Relaxed structures: P4/mmm TiAlN2(001) [rock salt (100)] on I-43m Li3NbO4(100)

8 cells of TiAlN2(001) on 1 of Li3NbO4(100), with [1-10] along [001]; the film is strained by +1.1% and +1.1% in the plane and −0.5% along its normal. The learned potential PET-MAD placed the film on the substrate, for up to three pairs of terminations. DFT then relaxed up to 6 Å on each side of the interface, with the rest of the substrate held and the rest of the film rigid, and the same atoms of each slab alone.

The interface (24 Al, 60 Li, 48 N, 20 Nb, 80 O and 24 Ti atoms), relaxed in r2SCAN+rVV10:
256
Lattice="8.3594 0 0 0 8.3594 0 0 0 44.8" pbc="T T F"
O 5.178 1.194 6.841
O 7.164 3.179 6.842
O 3.274 3.271 6.787
O 5.087 5.08 6.776
O 1.199 5.178 6.844
O 3.184 7.162 6.839
Li 3.192 0.909 6.874
Li 7.304 1.058 6.897
Li 0.918 3.193 6.877
Li 7.44 5.166 6.872
Li 1.058 7.301 6.901
Li 5.168 7.451 6.872
O 1.038 1.033 7.026
O 7.321 7.318 7.024
Nb 5.292 3.066 7.116
Nb 3.071 5.291 7.116
Nb 1.186 1.184 8.869
Nb 7.175 7.173 8.867
O 3.052 1.031 9.028
Li 5.063 0.999 9.047
O 1.033 3.051 9.026
O 5.226 3.132 8.965
Li 7.359 3.295 9.046
Li 1 5.065 9.045
O 3.135 5.228 8.965
O 7.325 5.308 9.027
O 5.309 7.326 9.027
Li 3.296 7.358 9.049
O 7.407 0.953 9.095
O 0.954 7.404 9.094
Li 3.157 3.155 9.215
Li 5.204 5.2 9.219
O 0.947 0.946 11.015
Li 5.197 3.16 10.98
Li 3.16 5.199 10.98
O 7.413 7.413 11.017
Li 3.287 1 11.066
O 5.316 1.031 11.092
O 7.328 3.043 11.091
Li 1.003 3.285 11.064
Li 7.357 5.072 11.067
O 1.031 5.316 11.093
O 3.044 7.327 11.093
Li 5.074 7.355 11.065
Nb 7.181 1.179 11.235
O 3.149 3.149 11.194
O 5.21 5.21 11.194
Nb 1.179 7.181 11.235
O 7.329 1.031 13.099
Nb 3.001 3.001 13.057
Nb 5.358 5.358 13.057
O 1.031 7.329 13.099
Li 5.191 0.886 13.225
O 3.149 1.137 13.205
O 1.137 3.149 13.205
Li 7.473 3.169 13.225
Li 0.886 5.191 13.225
O 7.222 5.21 13.205
O 5.21 7.222 13.205
Li 3.169 7.473 13.225
Li 1.011 1.011 13.35
O 5.133 3.227 13.283
O 3.227 5.133 13.283
Li 7.349 7.349 13.35
Li 7.349 1.011 15.122
Li 1.011 7.349 15.122
Li 3.169 0.886 15.247
Li 0.886 3.169 15.247
O 3.227 3.227 15.189
O 5.133 5.133 15.189
Li 7.473 5.191 15.247
Li 5.191 7.473 15.247
O 5.21 1.137 15.267
O 7.222 3.149 15.267
O 1.137 5.21 15.267
O 3.149 7.222 15.267
O 1.031 1.031 15.373
Nb 5.358 3.001 15.415
Nb 3.001 5.358 15.415
O 7.329 7.329 15.373
Nb 1.179 1.179 17.237
Nb 7.181 7.181 17.237
O 5.21 3.149 17.279
O 3.149 5.21 17.279
O 3.042 1.031 17.385
Li 5.066 1.011 17.405
O 1.031 3.042 17.385
Li 7.349 3.293 17.405
Li 1.011 5.066 17.405
O 7.329 5.317 17.385
Li 3.293 7.349 17.405
O 5.317 7.329 17.385
O 7.406 0.953 17.463
Li 3.169 3.169 17.53
Li 5.191 5.191 17.53
O 0.953 7.406 17.463
Li 5.191 3.169 19.302
Li 3.169 5.191 19.302
O 0.953 0.953 19.369
Li 3.293 1.011 19.427
O 5.317 1.031 19.447
O 7.329 3.042 19.447
Li 1.011 3.293 19.427
Li 7.349 5.066 19.427
O 1.031 5.317 19.447
O 3.042 7.329 19.447
Li 5.066 7.349 19.427
O 7.406 7.406 19.369
Nb 7.181 1.179 19.595
O 3.149 3.149 19.553
O 5.21 5.21 19.553
Nb 1.179 7.181 19.595
Nb 2.997 2.997 21.42
Nb 5.363 5.363 21.42
O 7.328 1.032 21.453
O 1.032 7.328 21.453
Li 5.182 0.873 21.593
O 3.154 1.141 21.562
O 1.141 3.154 21.561
Li 7.487 3.177 21.593
Li 0.872 5.182 21.593
O 7.218 5.206 21.561
O 5.205 7.219 21.561
Li 3.177 7.487 21.593
Li 1.021 1.021 21.707
O 5.13 3.229 21.672
O 3.229 5.13 21.672
Li 7.339 7.339 21.707
Li 7.344 1.015 23.399
Li 1.015 7.345 23.399
O 5.21 1.146 23.617
O 7.213 3.15 23.617
O 3.225 3.225 23.572
O 5.134 5.135 23.572
O 1.146 5.21 23.617
O 3.149 7.214 23.616
Li 3.134 0.911 23.688
O 1.043 1.044 23.687
Li 0.91 3.134 23.688
Li 7.449 5.226 23.688
O 7.316 7.317 23.687
Li 5.225 7.45 23.688
Nb 5.36 3 23.77
Nb 2.999 5.36 23.77
Nb 0.96 0.961 25.58
Nb 7.399 7.4 25.58
Li 5.128 0.944 25.688
Li 3.025 3.026 25.653
O 5.208 3.151 25.675
Li 7.416 3.231 25.688
Li 0.943 5.13 25.688
O 3.151 5.209 25.675
Li 5.334 5.335 25.653
Li 3.23 7.417 25.688
O 3.067 1.016 25.787
O 1.015 3.068 25.787
O 7.344 5.293 25.787
O 5.292 7.345 25.787
O 7.239 1.121 25.856
O 1.12 7.24 25.856
Al 3.193 1.071 27.623
Al 1.07 3.195 27.623
Al 5.194 3.165 27.574
Al 3.164 5.195 27.574
Al 7.288 5.166 27.623
Al 5.165 7.289 27.623
N 1.039 1.04 27.739
Al 7.205 1.155 27.731
Al 1.154 7.206 27.731
N 7.32 7.321 27.739
N 5.197 1.083 27.784
N 3.153 3.154 27.761
N 7.277 3.162 27.784
N 1.081 5.199 27.784
N 5.206 5.207 27.761
N 3.161 7.278 27.784
Ti 1.049 1.05 29.794
Ti 5.207 1.057 29.826
N 7.306 1.054 29.836
Ti 3.142 3.143 29.818
Ti 7.303 3.153 29.826
Ti 1.056 5.208 29.826
Ti 5.217 5.218 29.818
N 1.053 7.307 29.836
Ti 3.152 7.304 29.826
Ti 7.309 7.311 29.794
N 3.131 1.045 29.862
N 1.044 3.132 29.862
N 5.219 3.141 29.908
N 3.14 5.22 29.908
N 7.314 5.228 29.862
N 5.227 7.315 29.862
N 1.039 1.04 31.927
Al 3.129 1.045 31.918
N 5.227 1.04 31.944
Al 7.316 1.044 31.908
Al 1.044 3.13 31.918
N 3.127 3.128 31.945
Al 5.223 3.136 31.929
N 7.319 3.133 31.944
N 1.04 5.228 31.944
Al 3.135 5.224 31.929
N 5.231 5.232 31.945
Al 7.315 5.231 31.918
Al 1.042 7.317 31.908
N 3.132 7.32 31.944
Al 5.23 7.316 31.918
N 7.32 7.321 31.927
Ti 1.044 1.046 34.024
N 3.134 1.046 34.024
Ti 5.224 1.046 34.024
N 7.314 1.046 34.024
N 1.044 3.135 34.024
Ti 3.134 3.135 34.024
N 5.224 3.135 34.024
Ti 7.314 3.135 34.024
Ti 1.044 5.225 34.024
N 3.134 5.225 34.024
Ti 5.224 5.225 34.024
N 7.314 5.225 34.024
N 1.044 7.315 34.024
Ti 3.134 7.315 34.024
N 5.224 7.315 34.024
Ti 7.314 7.315 34.024
N 1.044 1.045 36.089
Al 3.135 1.046 36.09
N 5.223 1.045 36.089
Al 7.315 1.046 36.09
Al 1.045 3.135 36.09
N 3.134 3.135 36.089
Al 5.225 3.135 36.09
N 7.313 3.135 36.089
N 1.044 5.225 36.089
Al 3.135 5.225 36.09
N 5.223 5.225 36.089
Al 7.315 5.225 36.09
Al 1.045 7.315 36.09
N 3.134 7.315 36.089
Al 5.225 7.315 36.09
N 7.313 7.315 36.089
Ti 1.04 1.043 38.082
N 3.13 1.044 38.124
Ti 5.22 1.043 38.082
N 7.31 1.044 38.124
N 1.041 3.134 38.124
Ti 3.13 3.133 38.082
N 5.22 3.134 38.124
Ti 7.31 3.133 38.082
Ti 1.04 5.223 38.082
N 3.13 5.224 38.124
Ti 5.22 5.223 38.082
N 7.31 5.224 38.124
N 1.041 7.314 38.124
Ti 3.13 7.313 38.082
N 5.22 7.314 38.124
Ti 7.31 7.313 38.082

The strained slab of P4/mmm TiAlN2(001) [rock salt (100)] alone (24 Al, 48 N and 24 Ti atoms), relaxed in r2SCAN+rVV10:
96
Lattice="8.3594 0 0 0 8.3594 0 0 0 24" pbc="T T F"
N 1.045 1.047 6.742
N 5.225 1.046 6.742
N 3.135 3.136 6.741
N 7.315 3.136 6.742
N 1.046 5.226 6.742
N 5.225 5.225 6.742
N 3.135 7.315 6.742
N 7.315 7.316 6.742
Al 3.135 1.046 6.85
Al 7.315 1.046 6.85
Al 1.046 3.136 6.85
Al 5.225 3.136 6.85
Al 3.136 5.226 6.85
Al 7.316 5.226 6.85
Al 1.046 7.316 6.85
Al 5.226 7.315 6.85
Ti 1.045 1.046 8.899
N 3.135 1.046 8.901
Ti 5.225 1.046 8.899
N 7.315 1.046 8.901
N 1.045 3.136 8.901
Ti 3.135 3.136 8.899
N 5.225 3.136 8.901
Ti 7.315 3.136 8.899
Ti 1.045 5.226 8.899
N 3.135 5.226 8.901
Ti 5.225 5.226 8.899
N 7.315 5.226 8.901
N 1.045 7.316 8.901
Ti 3.135 7.316 8.899
N 5.225 7.316 8.901
Ti 7.315 7.316 8.899
N 1.046 1.046 11
Al 3.135 1.046 10.989
N 5.225 1.046 11
Al 7.315 1.046 10.989
Al 1.046 3.136 10.989
N 3.136 3.136 11
Al 5.225 3.136 10.989
N 7.315 3.136 11
N 1.045 5.226 11
Al 3.135 5.226 10.989
N 5.225 5.226 11
Al 7.315 5.226 10.989
Al 1.046 7.316 10.989
N 3.136 7.316 11
Al 5.226 7.316 10.989
N 7.315 7.316 11
Ti 1.046 1.046 13.087
N 3.136 1.046 13.087
Ti 5.225 1.046 13.087
N 7.315 1.046 13.087
N 1.046 3.136 13.087
Ti 3.136 3.136 13.087
N 5.225 3.136 13.087
Ti 7.315 3.136 13.087
Ti 1.046 5.226 13.087
N 3.136 5.226 13.087
Ti 5.225 5.226 13.087
N 7.315 5.226 13.087
N 1.046 7.316 13.087
Ti 3.136 7.316 13.087
N 5.225 7.316 13.087
Ti 7.315 7.316 13.087
N 1.045 1.046 15.151
Al 3.136 1.046 15.152
N 5.225 1.046 15.151
Al 7.316 1.046 15.152
Al 1.046 3.136 15.152
N 3.135 3.135 15.151
Al 5.226 3.136 15.152
N 7.314 3.135 15.151
N 1.045 5.225 15.151
Al 3.136 5.226 15.152
N 5.225 5.225 15.151
Al 7.316 5.226 15.152
Al 1.046 7.316 15.152
N 3.135 7.315 15.151
Al 5.226 7.316 15.152
N 7.314 7.315 15.151
Ti 1.041 1.044 17.145
Ti 5.221 1.044 17.145
Ti 3.131 3.133 17.145
Ti 7.311 3.133 17.145
Ti 1.041 5.223 17.145
Ti 5.221 5.223 17.145
Ti 3.131 7.313 17.145
Ti 7.311 7.313 17.145
N 3.132 1.044 17.186
N 7.311 1.044 17.186
N 1.042 3.134 17.186
N 5.221 3.134 17.186
N 3.132 5.224 17.186
N 7.311 5.224 17.186
N 1.042 7.314 17.186
N 5.221 7.314 17.186

The interface (24 Al, 60 Li, 48 N, 20 Nb, 80 O and 24 Ti atoms), relaxed in r2SCAN+rVV10:
256
Lattice="8.3594 0 0 0 8.3594 0 0 0 44.8" pbc="T T F"
O 3.274 3.271 6.716
O 5.087 5.08 6.704
Li 3.192 0.909 6.802
Li 7.304 1.058 6.825
O 5.178 1.194 6.769
Li 0.918 3.193 6.806
O 7.164 3.179 6.771
O 1.199 5.178 6.772
Li 7.44 5.166 6.801
O 3.184 7.162 6.767
Li 1.058 7.301 6.83
Li 5.168 7.451 6.801
O 1.038 1.033 6.955
Nb 5.292 3.066 7.044
Nb 3.071 5.291 7.045
O 7.321 7.318 6.953
Nb 1.186 1.184 8.797
Nb 7.175 7.173 8.796
O 5.226 3.132 8.893
O 3.135 5.228 8.893
O 3.052 1.031 8.957
Li 5.063 0.999 8.976
O 7.407 0.953 9.023
O 1.033 3.051 8.955
Li 7.359 3.295 8.975
Li 1 5.065 8.973
O 7.325 5.308 8.956
O 5.309 7.326 8.956
O 0.954 7.404 9.023
Li 3.296 7.358 8.977
Li 3.157 3.155 9.143
Li 5.204 5.2 9.148
O 0.947 0.946 10.943
Li 5.197 3.16 10.908
Li 3.16 5.199 10.908
O 7.413 7.413 10.945
Li 3.287 1 10.995
O 5.316 1.031 11.021
O 7.328 3.043 11.02
Li 1.003 3.285 10.993
Li 7.357 5.072 10.995
O 1.031 5.316 11.021
O 3.044 7.327 11.021
Li 5.074 7.355 10.994
O 3.149 3.149 11.122
O 5.21 5.21 11.122
Nb 7.181 1.179 11.164
Nb 1.179 7.181 11.164
O 7.329 1.031 13.027
Nb 3.001 3.001 12.986
Nb 5.358 5.358 12.986
O 1.031 7.329 13.027
O 3.149 1.137 13.134
O 1.137 3.149 13.134
O 7.222 5.21 13.134
O 5.21 7.222 13.134
Li 5.191 0.886 13.154
O 5.133 3.227 13.212
Li 7.473 3.169 13.154
O 3.227 5.133 13.212
Li 0.886 5.191 13.154
Li 3.169 7.473 13.154
Li 1.011 1.011 13.278
Li 7.349 7.349 13.278
Li 7.349 1.011 15.051
O 3.227 3.227 15.118
O 5.133 5.133 15.118
Li 1.011 7.349 15.051
Li 3.169 0.886 15.175
O 5.21 1.137 15.195
O 7.222 3.149 15.195
Li 0.886 3.169 15.175
O 1.137 5.21 15.195
Li 7.473 5.191 15.175
O 3.149 7.222 15.195
Li 5.191 7.473 15.175
O 1.031 1.031 15.302
Nb 5.358 3.001 15.343
Nb 3.001 5.358 15.343
O 7.329 7.329 15.302
Nb 1.179 1.179 17.166
O 5.21 3.149 17.207
O 3.149 5.21 17.207
Nb 7.181 7.181 17.166
O 3.042 1.031 17.314
Li 5.066 1.011 17.334
O 1.031 3.042 17.314
Li 7.349 3.293 17.334
Li 1.011 5.066 17.334
O 7.329 5.317 17.314
Li 3.293 7.349 17.334
O 5.317 7.329 17.314
O 7.406 0.953 17.391
O 0.953 7.406 17.391
Li 3.169 3.169 17.458
Li 5.191 5.191 17.458
Li 5.191 3.169 19.231
Li 3.169 5.191 19.231
O 0.953 0.953 19.297
O 7.406 7.406 19.297
Li 3.293 1.011 19.355
O 5.317 1.031 19.375
O 7.329 3.042 19.375
Li 1.011 3.293 19.355
Li 7.349 5.066 19.355
O 1.031 5.317 19.375
O 3.042 7.329 19.375
Li 5.066 7.349 19.355
Nb 7.181 1.179 19.523
O 3.149 3.149 19.482
O 5.21 5.21 19.482
Nb 1.179 7.181 19.523
Nb 2.989 2.989 21.344
Nb 5.371 5.371 21.344
O 7.324 1.036 21.383
O 1.036 7.324 21.383
Li 5.188 0.867 21.515
O 3.151 1.138 21.485
O 1.138 3.151 21.485
Li 7.492 3.172 21.515
Li 0.867 5.188 21.516
O 7.222 5.209 21.485
O 5.21 7.222 21.485
Li 3.172 7.492 21.515
O 5.131 3.23 21.592
O 3.23 5.131 21.592
Li 1.003 1.003 21.673
Li 7.356 7.356 21.678
Li 7.374 0.979 23.393
Li 0.979 7.374 23.393
O 5.189 1.148 23.532
O 3.224 3.224 23.495
O 7.213 3.173 23.531
O 5.137 5.137 23.495
O 1.148 5.189 23.532
O 3.173 7.213 23.531
Li 3.083 0.905 23.584
O 1.037 1.037 23.645
Li 0.905 3.082 23.584
Li 7.453 5.285 23.589
O 7.324 7.324 23.648
Li 5.285 7.453 23.588
Nb 5.366 2.996 23.661
Nb 2.996 5.366 23.661
Li 3.056 3.056 25.531
Li 5.306 5.306 25.53
Nb 0.931 0.931 25.577
Li 5.148 0.967 25.556
O 7.194 1.175 25.611
O 5.202 3.158 25.6
Li 7.394 3.215 25.557
Li 0.968 5.148 25.556
O 3.159 5.202 25.6
O 1.175 7.194 25.611
Li 3.215 7.393 25.557
Nb 7.431 7.431 25.591
O 3.095 1.021 25.706
O 1.022 3.095 25.706
O 7.341 5.263 25.704
O 5.263 7.341 25.704
Ti 3.161 1.052 27.62
Ti 1.052 3.161 27.62
Ti 5.212 3.151 27.639
Ti 3.151 5.211 27.64
Ti 7.31 5.203 27.618
Ti 5.203 7.31 27.619
Ti 7.315 1.041 27.658
Ti 1.042 7.315 27.658
N 5.217 1.046 27.797
N 1.062 1.062 27.811
N 3.134 3.134 27.779
N 7.315 3.146 27.798
N 1.046 5.216 27.797
N 5.228 5.228 27.779
N 3.146 7.315 27.798
N 7.299 7.298 27.819
Al 5.222 1.043 29.765
N 7.315 1.047 29.823
Al 1.051 1.05 29.776
N 3.139 1.052 29.82
N 1.052 3.138 29.82
Al 3.133 3.132 29.765
N 5.221 3.14 29.794
Al 7.318 3.139 29.764
Al 1.043 5.222 29.765
N 3.14 5.221 29.794
Al 5.23 5.229 29.765
N 7.31 5.222 29.822
N 1.047 7.315 29.823
Al 3.139 7.318 29.764
N 5.222 7.31 29.822
Al 7.311 7.311 29.779
N 1.046 1.046 31.911
Ti 3.139 1.048 31.881
N 5.225 1.047 31.911
Ti 7.31 1.052 31.882
Ti 1.048 3.138 31.881
N 3.136 3.136 31.916
Ti 5.223 3.139 31.867
N 7.314 3.136 31.912
N 1.047 5.225 31.911
Ti 3.139 5.222 31.867
N 5.226 5.225 31.915
Ti 7.314 5.222 31.882
Ti 1.052 7.31 31.882
N 3.137 7.314 31.912
Ti 5.223 7.314 31.882
N 7.316 7.316 31.912
Al 1.046 1.046 33.983
N 3.136 1.046 33.983
Al 5.226 1.046 33.983
N 7.316 1.046 33.983
N 1.046 3.136 33.983
Al 3.136 3.136 33.983
N 5.226 3.136 33.983
Al 7.316 3.136 33.983
Al 1.046 5.226 33.983
N 3.136 5.226 33.983
Al 5.226 5.226 33.983
N 7.316 5.226 33.983
N 1.046 7.315 33.983
Al 3.136 7.315 33.983
N 5.226 7.315 33.983
Al 7.316 7.315 33.983
N 1.045 1.045 36.044
N 5.225 1.045 36.044
N 3.135 3.135 36.044
N 7.315 3.135 36.044
N 1.045 5.225 36.044
N 5.225 5.225 36.044
N 3.135 7.315 36.044
N 7.315 7.315 36.044
Ti 3.135 1.045 36.052
Ti 7.315 1.045 36.052
Ti 1.046 3.135 36.052
Ti 5.225 3.135 36.052
Ti 3.135 5.225 36.052
Ti 7.315 5.225 36.052
Ti 1.046 7.314 36.052
Ti 5.225 7.314 36.052
Al 1.047 1.048 38.105
Al 5.227 1.048 38.105
Al 3.137 3.138 38.105
Al 7.317 3.138 38.105
Al 1.047 5.228 38.105
Al 5.227 5.228 38.105
Al 3.137 7.318 38.105
Al 7.317 7.318 38.105
N 3.131 1.046 38.192
N 7.311 1.046 38.192
N 1.041 3.135 38.192
N 5.221 3.135 38.192
N 3.131 5.225 38.192
N 7.311 5.225 38.192
N 1.041 7.315 38.192
N 5.221 7.315 38.192

The strained slab of P4/mmm TiAlN2(001) [rock salt (100)] alone (24 Al, 48 N and 24 Ti atoms), relaxed in r2SCAN+rVV10:
96
Lattice="8.3594 0 0 0 8.3594 0 0 0 24" pbc="T T F"
N 1.049 1.046 6.75
N 5.228 1.046 6.749
N 3.139 3.136 6.75
N 7.318 3.136 6.75
N 1.049 5.226 6.75
N 5.228 5.226 6.75
N 3.139 7.316 6.749
N 7.318 7.316 6.75
Ti 3.138 1.046 6.791
Ti 7.318 1.046 6.791
Ti 1.049 3.136 6.791
Ti 5.228 3.136 6.791
Ti 3.139 5.226 6.791
Ti 7.318 5.226 6.791
Ti 1.049 7.316 6.791
Ti 5.228 7.316 6.791
Al 1.049 1.046 8.808
N 3.138 1.046 8.808
Al 5.228 1.046 8.808
N 7.318 1.046 8.808
N 1.049 3.136 8.808
Al 3.139 3.136 8.808
N 5.229 3.136 8.808
Al 7.319 3.136 8.808
Al 1.049 5.226 8.808
N 3.139 5.226 8.808
Al 5.229 5.226 8.808
N 7.318 5.226 8.808
N 1.049 7.316 8.808
Al 3.139 7.316 8.808
N 5.229 7.316 8.808
Al 7.319 7.316 8.808
N 1.049 1.046 10.896
Ti 3.139 1.046 10.891
N 5.229 1.046 10.896
Ti 7.319 1.046 10.891
Ti 1.049 3.136 10.891
N 3.139 3.136 10.896
Ti 5.229 3.136 10.891
N 7.319 3.136 10.896
N 1.049 5.226 10.896
Ti 3.139 5.226 10.891
N 5.229 5.226 10.896
Ti 7.319 5.226 10.891
Ti 1.049 7.316 10.891
N 3.139 7.316 10.896
Ti 5.229 7.316 10.891
N 7.319 7.316 10.896
Al 1.049 1.047 12.98
N 3.139 1.047 12.98
Al 5.229 1.047 12.98
N 7.319 1.047 12.98
N 1.049 3.136 12.98
Al 3.139 3.136 12.98
N 5.229 3.136 12.98
Al 7.319 3.136 12.98
Al 1.049 5.226 12.98
N 3.139 5.226 12.98
Al 5.229 5.226 12.98
N 7.319 5.226 12.98
N 1.049 7.316 12.98
Al 3.139 7.316 12.98
N 5.229 7.316 12.98
Al 7.319 7.316 12.98
N 1.049 1.046 15.04
Ti 3.139 1.046 15.049
N 5.228 1.046 15.04
Ti 7.318 1.046 15.049
Ti 1.049 3.135 15.049
N 3.139 3.136 15.04
Ti 5.229 3.135 15.049
N 7.318 3.136 15.04
N 1.049 5.226 15.04
Ti 3.139 5.225 15.049
N 5.228 5.226 15.04
Ti 7.318 5.225 15.049
Ti 1.049 7.315 15.049
N 3.139 7.316 15.04
Ti 5.229 7.315 15.049
N 7.318 7.316 15.04
Al 1.05 1.049 17.101
Al 5.23 1.049 17.101
Al 3.14 3.139 17.101
Al 7.32 3.139 17.101
Al 1.05 5.229 17.101
Al 5.23 5.229 17.101
Al 3.14 7.319 17.101
Al 7.32 7.319 17.101
N 3.134 1.046 17.189
N 7.314 1.046 17.189
N 1.044 3.136 17.189
N 5.224 3.136 17.189
N 3.134 5.226 17.189
N 7.314 5.226 17.189
N 1.044 7.316 17.189
N 5.224 7.316 17.189
